Relaxed surfaces of SrIr2O4 (Pnma)

Miller indices refer to the conventional cell with roughly a = 9.2 Å, b = 3.1 Å, c = 10.9 Å. A slab's termination, or an adsorbate's site, needn't be the most stable one. Unless it was free, the lattice is the bulk crystal's, which may come from another functional.

A (101) slab (32 Ir, 64 O and 16 Sr atoms), relaxed in r2SCAN with the first 42 atoms held:
112
Lattice="6.4867 0 0 0 14.3654 0 0 0 29.3968" pbc="T T F"
Ir 2.433 12.809 12.23
Ir 5.676 12.809 12.23
Ir 0.811 10.058 12.362
Ir 4.054 10.058 12.362
Sr 2.433 6.956 12.823
Sr 5.676 6.956 12.823
O 0.811 5.069 12.971
O 4.054 5.069 12.971
O 0.811 11.947 13.224
O 4.054 11.947 13.224
O 2.433 0.275 13.341
O 5.676 0.275 13.341
O 2.433 9.401 13.487
O 5.676 9.401 13.487
Ir 2.433 3.933 13.635
Ir 5.676 3.933 13.635
O 0.811 2.706 14.075
O 4.054 2.706 14.075
Ir 0.811 0.668 14.636
Ir 4.054 0.668 14.636
O 0.811 7.319 14.761
O 4.054 7.319 14.761
Sr 2.433 11.455 15.052
Sr 5.676 11.455 15.052
Ir 2.433 8.475 15.387
Ir 5.676 8.475 15.387
O 2.433 4.69 15.64
O 5.676 4.69 15.64
O 0.811 13.293 15.765
O 4.054 13.293 15.765
O 2.433 1.072 15.887
O 5.676 1.072 15.887
O 0.811 9.676 16.012
O 4.054 9.676 16.012
Ir 0.811 5.89 16.265
Ir 4.054 5.89 16.265
Sr 0.811 2.911 16.6
Sr 4.054 2.911 16.6
O 2.433 7.046 16.891
O 5.676 7.046 16.891
Ir 2.433 13.697 17.016
Ir 5.676 13.697 17.016
Sr 2.433 5.635 8.048
Sr 5.676 5.635 8.048
O 0.811 1.53 8.201
O 4.054 1.53 8.201
Ir 2.433 2.712 8.401
Ir 5.676 2.712 8.401
O 2.433 13.241 8.693
O 5.676 13.241 8.693
O 0.811 7.263 8.766
O 4.054 7.264 8.766
O 0.811 3.935 8.903
O 4.054 3.935 8.903
O 2.432 9.55 8.989
O 5.676 9.55 8.989
Sr 0.811 11.17 9.313
Sr 4.054 11.17 9.313
Ir 0.811 14.293 9.372
Ir 4.054 14.293 9.372
Ir 2.433 7.861 9.882
Ir 5.676 7.861 9.882
O 2.433 0.844 10.163
O 5.676 0.844 10.163
O 2.433 5.81 10.514
O 5.676 5.81 10.514
Ir 0.811 4.61 10.95
Ir 4.054 4.61 10.95
O 0.811 13.276 11.085
O 4.054 13.276 11.085
O 0.811 8.295 11.167
O 4.054 8.296 11.166
O 2.432 10.94 11.376
O 5.676 10.94 11.376
O 2.433 3.472 11.612
O 5.676 3.472 11.612
Sr 0.811 1.588 11.798
Sr 4.054 1.588 11.797
O 5.655 11.74 17.641
O 2.412 11.739 17.651
Ir 0.778 10.504 18.006
Ir 4.029 10.537 18.026
O 0.834 4.932 18.136
O 4.071 4.951 18.159
O 0.807 14.078 18.284
O 4.051 14.097 18.277
O 2.443 2.436 18.414
O 5.681 2.434 18.401
O 2.43 9.372 18.412
O 5.619 9.378 18.379
Sr 0.824 7.595 18.725
Sr 4.083 7.578 18.949
Ir 2.449 4.26 19.268
Ir 5.7 4.256 19.274
Ir 0.82 1.522 19.379
Ir 4.064 1.535 19.381
O 4.013 11.23 19.828
Sr 5.601 12.902 19.939
O 0.634 11.004 20.024
Sr 2.324 12.757 19.986
O 0.829 3.386 20.182
O 4.067 3.402 20.203
O 2.445 0.789 20.318
O 5.685 0.866 20.359
O 2.456 5.829 20.373
O 5.836 5.852 20.395
Ir 6.374 9.76 21.273
Ir 2.301 7.245 21.512
Ir 6.203 7.251 21.52
Ir 4.249 8.714 22.217
O 2.395 8.863 22.478
O 6.089 8.693 22.88

A (100) slab (32 Ir, 64 O and 16 Sr atoms), relaxed in r2SCAN with the first 58 atoms held:
112
Lattice="6.4867 0 0 0 11.0512 0 0 0 33.7559" pbc="T T F"
Sr 2.433 7.27 12.289
Sr 5.676 7.27 12.289
Sr 0.811 1.744 12.611
Sr 4.054 1.744 12.611
O 2.433 3.726 13.009
O 5.676 3.726 13.009
O 2.433 0.198 13.702
O 5.676 0.198 13.702
Ir 0.811 9.951 13.917
Ir 4.054 9.951 13.917
O 0.811 6.311 14.012
O 4.054 6.311 14.012
Ir 0.811 4.251 14.256
Ir 4.054 4.251 14.256
O 2.433 8.727 14.363
O 5.676 8.727 14.363
O 0.811 2.325 15.126
O 4.054 2.325 15.126
Ir 2.433 6.8 15.233
Ir 5.676 6.8 15.233
O 2.433 4.74 15.477
O 5.676 4.74 15.477
Ir 2.433 1.1 15.572
Ir 5.676 1.1 15.572
O 0.811 10.853 15.787
O 4.054 10.853 15.787
O 0.811 7.325 16.48
O 4.054 7.325 16.48
Sr 2.433 9.307 16.878
Sr 5.676 9.307 16.878
Sr 0.811 3.781 17.2
Sr 4.054 3.781 17.2
O 2.433 1.799 17.597
O 5.676 1.799 17.597
O 2.433 5.328 18.291
O 5.676 5.328 18.291
Ir 0.811 6.626 18.506
Ir 4.054 6.626 18.506
O 0.811 10.265 18.601
O 4.054 10.265 18.601
Ir 0.811 1.274 18.845
Ir 4.054 1.274 18.845
O 2.433 7.85 18.951
O 5.676 7.85 18.951
O 0.811 3.201 19.715
O 4.054 3.201 19.715
Ir 2.433 9.777 19.822
Ir 5.676 9.777 19.822
O 2.433 0.786 20.066
O 5.676 0.786 20.066
Ir 2.433 4.426 20.161
Ir 5.676 4.426 20.161
O 0.811 5.723 20.375
O 4.054 5.723 20.375
O 0.811 9.252 21.069
O 4.054 9.252 21.069
Sr 2.433 7.27 21.467
Sr 5.676 7.27 21.467
Sr 5.676 9.103 7.859
Sr 0.807 3.834 8.21
Sr 4.058 3.834 8.21
O 2.433 2.011 8.537
O 5.676 2.003 8.533
O 2.433 5.425 9.105
O 5.676 5.434 9.188
Ir 0.831 6.779 9.319
Ir 4.034 6.779 9.319
O 0.782 10.351 9.335
O 4.083 10.351 9.335
O 2.433 7.932 9.638
Ir 0.812 1.352 9.692
Ir 4.053 1.352 9.692
O 5.676 7.916 9.864
O 0.815 3.249 10.532
O 4.05 3.249 10.532
Ir 2.433 9.779 10.499
Ir 5.676 9.849 10.613
O 2.433 0.751 10.864
O 5.676 0.823 10.89
Ir 2.433 4.441 11.024
Ir 5.676 4.427 11.042
O 0.803 5.593 11.417
O 4.062 5.593 11.417
O 0.824 9.286 11.837
O 4.041 9.286 11.837
Sr 0.808 1.852 21.805
Sr 4.057 1.852 21.805
O 5.676 3.79 22.239
O 2.433 3.788 22.253
O 2.433 0.173 22.84
O 5.676 0.175 22.844
Ir 0.801 9.977 23.078
Ir 4.064 9.977 23.078
O 0.798 6.395 23.183
O 4.067 6.395 23.183
Ir 0.808 4.359 23.534
Ir 4.057 4.359 23.534
O 2.433 8.797 23.522
O 5.676 8.795 23.508
O 0.805 2.483 24.354
O 4.06 2.483 24.354
Ir 2.433 6.9 24.378
Ir 5.676 6.987 24.419
Ir 2.433 1.278 24.542
Ir 5.676 1.259 24.558
O 5.676 4.991 24.625
O 2.433 4.922 24.681
O 0.825 11.005 24.876
O 4.04 11.005 24.876
O 0.838 7.446 25.49
O 4.027 7.446 25.49
Sr 2.433 9.361 25.963

A (111) slab (32 Ir, 64 O and 16 Sr atoms), relaxed in r2SCAN:
112
Lattice="9.7342 0 0 1.0807 11.4665 0 0 0 27.1776" pbc="T T F"
O 2.184 9.906 7.465
Ir 0.324 0.115 7.905
O 1.073 7.349 8.111
O 5.908 1.239 8.177
O 1.051 1.807 8.401
Sr 3.648 0.36 8.501
Ir 7.643 0.419 8.485
Sr 4.263 5.08 8.498
O 6.087 6.69 8.463
O 8.768 5.574 8.636
Ir 2.591 8.454 8.707
Sr 8.858 8.507 8.7
O 4.38 9.365 8.726
O 6.331 3.818 9.005
Sr 8.771 3.164 9.079
O 10.123 10.606 9.23
Ir 0.883 5.852 9.316
Ir 5.901 8.419 9.289
O 3.524 2.919 9.494
O 6.944 10.046 9.561
Ir 7.084 5.533 9.803
Ir 5.475 2.205 9.948
O 2.786 6.535 9.997
O 1.973 0.13 10.235
O 7.126 1.023 10.308
Ir 1.717 2.102 10.371
O 7.438 7.469 10.434
O 0.912 4.122 10.573
O 2.168 8.948 10.641
O 4.661 0.542 10.95
O 5.439 5.67 11.023
Ir 1.311 10.802 10.977
O 10.134 6.574 11.114
O 9.774 1.366 11.356
O 7.883 4.44 11.435
Ir 7.429 10.888 11.355
Sr 3.274 4.475 11.532
Ir 5.797 7.603 11.664
Sr 4.231 10.137 11.656
O 5.275 2.926 11.876
Ir 2.123 7.322 11.868
O 9.334 10.068 11.88
Ir 9.763 4.919 12.287
O 2.413 2.193 12.362
O 6.577 9.366 12.427
Sr 7.691 2.113 12.452
Sr 8.607 7.822 12.581
Ir 6.141 4.661 12.671
Ir 4.338 1.347 12.845
O 4.021 7.824 12.772
O 2.055 10.852 12.906
O 1.782 5.667 13.135
O 6.109 0.329 13.254
Ir 0.728 1.387 13.323
O 6.369 6.589 13.399
O 9.596 3.317 13.594
O 1.219 8.15 13.584
O 4.446 4.878 13.778
Ir 10.087 10.079 13.855
O 4.706 11.138 13.923
O 9.032 5.799 14.042
O 8.76 0.615 14.271
Ir 6.477 10.119 14.333
O 6.794 3.643 14.406
Ir 4.674 6.806 14.506
Sr 2.208 3.644 14.597
Sr 3.124 9.353 14.726
O 4.238 2.101 14.751
O 8.402 9.273 14.816
Ir 1.052 6.548 14.891
O 1.481 1.398 15.297
Ir 8.692 4.145 15.309
O 5.54 8.54 15.302
Sr 6.584 1.329 15.522
Ir 5.018 3.864 15.514
Sr 7.541 6.992 15.645
O 2.932 7.026 15.743
Ir 3.386 0.578 15.822
O 1.041 10.1 15.822
O 0.681 4.893 16.063
Ir 9.504 0.665 16.2
O 5.376 5.797 16.155
O 6.154 10.925 16.227
O 8.647 2.519 16.536
O 9.903 7.344 16.604
O 3.377 3.997 16.743
Ir 9.098 9.364 16.807
O 3.689 10.444 16.87
O 8.842 11.337 16.943
O 8.029 4.931 17.181
Ir 5.34 9.262 17.23
Ir 3.731 5.934 17.374
O 3.871 1.421 17.617
O 7.291 8.548 17.684
O 0.692 0.861 17.948
Ir 4.914 3.047 17.889
Ir 9.932 5.614 17.862
Sr 2.044 8.303 18.099
O 4.484 7.648 18.173
O 6.434 2.101 18.451
Sr 1.957 2.959 18.477
Ir 8.224 3.012 18.471
O 2.047 5.892 18.542
O 4.728 4.776 18.715
Sr 6.552 6.387 18.679
Ir 3.172 11.047 18.693
Sr 7.167 11.106 18.677
O 9.764 9.659 18.777
O 4.907 10.228 19
O 9.742 4.117 19.066
Ir 10.491 11.352 19.272
O 8.631 1.561 19.713

A (100) slab (48 Ir, 96 O and 24 Sr atoms), relaxed in r2SCAN:
168
Lattice="9.73 0 0 0 11.0512 0 0 0 34.0775" pbc="T T F"
Sr 8.958 10.643 7.739
Sr 3.773 3.717 8.198
Sr 7.508 3.789 8.243
O 8.902 1.822 8.479
O 2.446 1.826 8.566
O 5.673 1.999 8.576
O 2.413 5.431 9.221
O 5.675 5.363 9.158
O 8.945 5.437 9.221
O 0.837 10.342 9.374
O 4.058 10.337 9.369
O 7.285 10.327 9.354
Ir 0.823 6.741 9.51
Ir 4.05 6.73 9.481
Ir 7.297 6.739 9.479
Ir 4.057 1.301 9.724
Ir 7.278 1.32 9.732
Ir 0.835 1.359 9.709
O 2.45 7.939 9.696
O 5.67 7.93 9.675
O 8.918 7.954 9.688
Ir 2.458 9.783 10.536
Ir 5.66 9.775 10.529
O 0.82 3.216 10.646
O 4.044 3.228 10.593
O 7.302 3.205 10.612
Ir 8.922 9.793 10.58
O 5.693 0.75 10.928
O 2.429 0.758 10.909
O 8.908 0.77 10.918
Ir 2.419 4.413 11.033
Ir 5.675 4.406 11.024
Ir 8.939 4.404 11.029
O 7.301 5.635 11.246
O 4.064 5.657 11.235
O 0.806 5.649 11.256
O 0.799 9.245 11.84
O 4.06 9.242 11.815
O 7.313 9.239 11.832
Sr 2.432 7.311 12.277
Sr 5.682 7.305 12.273
Sr 8.92 7.287 12.279
Sr 0.811 1.663 12.626
Sr 4.053 1.675 12.618
Sr 7.301 1.669 12.644
O 2.431 3.657 13.032
O 5.676 3.67 13.02
O 8.922 3.655 13.031
O 2.434 0.136 13.707
O 5.676 0.136 13.708
O 8.92 0.133 13.711
Ir 0.81 9.895 13.906
Ir 4.056 9.897 13.898
Ir 7.3 9.894 13.904
O 0.812 6.251 13.999
O 4.055 6.255 13.995
O 7.298 6.254 13.997
Ir 0.812 4.188 14.265
Ir 4.054 4.193 14.261
Ir 7.299 4.193 14.262
O 2.434 8.675 14.361
O 5.677 8.675 14.359
O 8.92 8.671 14.358
O 0.811 2.265 15.149
O 4.055 2.266 15.142
O 7.298 2.268 15.15
Ir 2.434 6.741 15.219
Ir 5.676 6.743 15.218
Ir 8.92 6.741 15.221
O 2.434 4.688 15.478
O 5.677 4.69 15.476
O 8.918 4.687 15.478
Ir 2.434 1.035 15.577
Ir 5.676 1.035 15.578
Ir 8.92 1.034 15.58
O 0.813 10.786 15.784
O 4.055 10.783 15.776
O 7.296 10.784 15.781
O 0.811 7.262 16.47
O 4.055 7.263 16.47
O 7.297 7.263 16.471
Sr 2.433 9.244 16.872
Sr 5.675 9.242 16.875
Sr 8.919 9.243 16.872
Sr 0.811 3.718 17.206
Sr 4.055 3.717 17.202
Sr 7.297 3.719 17.205
O 2.433 1.737 17.607
O 5.675 1.737 17.608
O 8.919 1.736 17.607
O 2.434 5.259 18.296
O 5.675 5.257 18.301
O 8.917 5.26 18.293
Ir 0.81 6.56 18.497
Ir 4.055 6.561 18.5
Ir 7.296 6.56 18.501
O 0.812 10.213 18.599
O 4.053 10.216 18.602
O 7.296 10.213 18.599
Ir 0.81 1.215 18.857
Ir 4.054 1.217 18.859
Ir 7.296 1.216 18.859
O 2.432 7.793 18.927
O 5.675 7.791 18.935
O 8.919 7.79 18.928
O 0.81 3.146 19.719
O 4.053 3.149 19.719
O 7.296 3.149 19.716
Ir 2.431 9.719 19.816
Ir 5.676 9.718 19.817
Ir 8.918 9.714 19.812
O 2.432 0.729 20.08
O 5.675 0.729 20.083
O 8.918 0.726 20.078
Ir 2.43 4.369 20.173
Ir 5.674 4.371 20.18
Ir 8.92 4.369 20.172
O 0.81 5.658 20.367
O 4.054 5.662 20.37
O 7.296 5.661 20.371
O 0.808 9.18 21.046
O 7.299 9.183 21.045
O 4.054 9.195 21.057
Sr 2.429 7.195 21.434
Sr 5.677 7.2 21.46
Sr 8.919 7.189 21.451
Sr 0.81 1.762 21.799
Sr 4.048 1.779 21.805
Sr 7.298 1.785 21.801
O 2.417 3.713 22.246
O 8.931 3.719 22.238
O 5.67 3.717 22.262
O 2.429 0.109 22.832
O 5.666 0.132 22.843
O 8.924 0.124 22.821
Ir 0.791 9.929 23.048
Ir 7.311 9.939 23.044
O 4.037 6.275 23.15
Ir 4.055 9.931 23.054
O 0.822 6.295 23.16
O 7.301 6.283 23.168
O 8.91 8.741 23.431
Ir 4.07 4.249 23.548
Ir 0.809 4.267 23.498
Ir 7.272 4.258 23.542
O 2.428 8.731 23.465
O 5.686 8.753 23.484
Ir 2.452 6.845 24.345
O 0.812 2.428 24.389
O 4.06 2.404 24.403
O 7.28 2.413 24.381
Ir 5.673 6.827 24.353
Ir 8.895 6.885 24.369
Ir 2.433 1.214 24.598
Ir 5.68 1.205 24.596
Ir 8.907 1.215 24.567
O 2.445 4.801 24.723
O 5.672 4.811 24.709
O 8.893 4.816 24.704
O 4.055 10.889 24.919
O 0.785 10.962 24.857
O 7.317 10.956 24.856
O 7.284 7.352 25.512
O 4.057 7.525 25.501
O 0.828 7.348 25.598
Sr 2.222 9.314 25.834
Sr 5.957 9.243 25.879
Sr 0.772 5.118 26.338
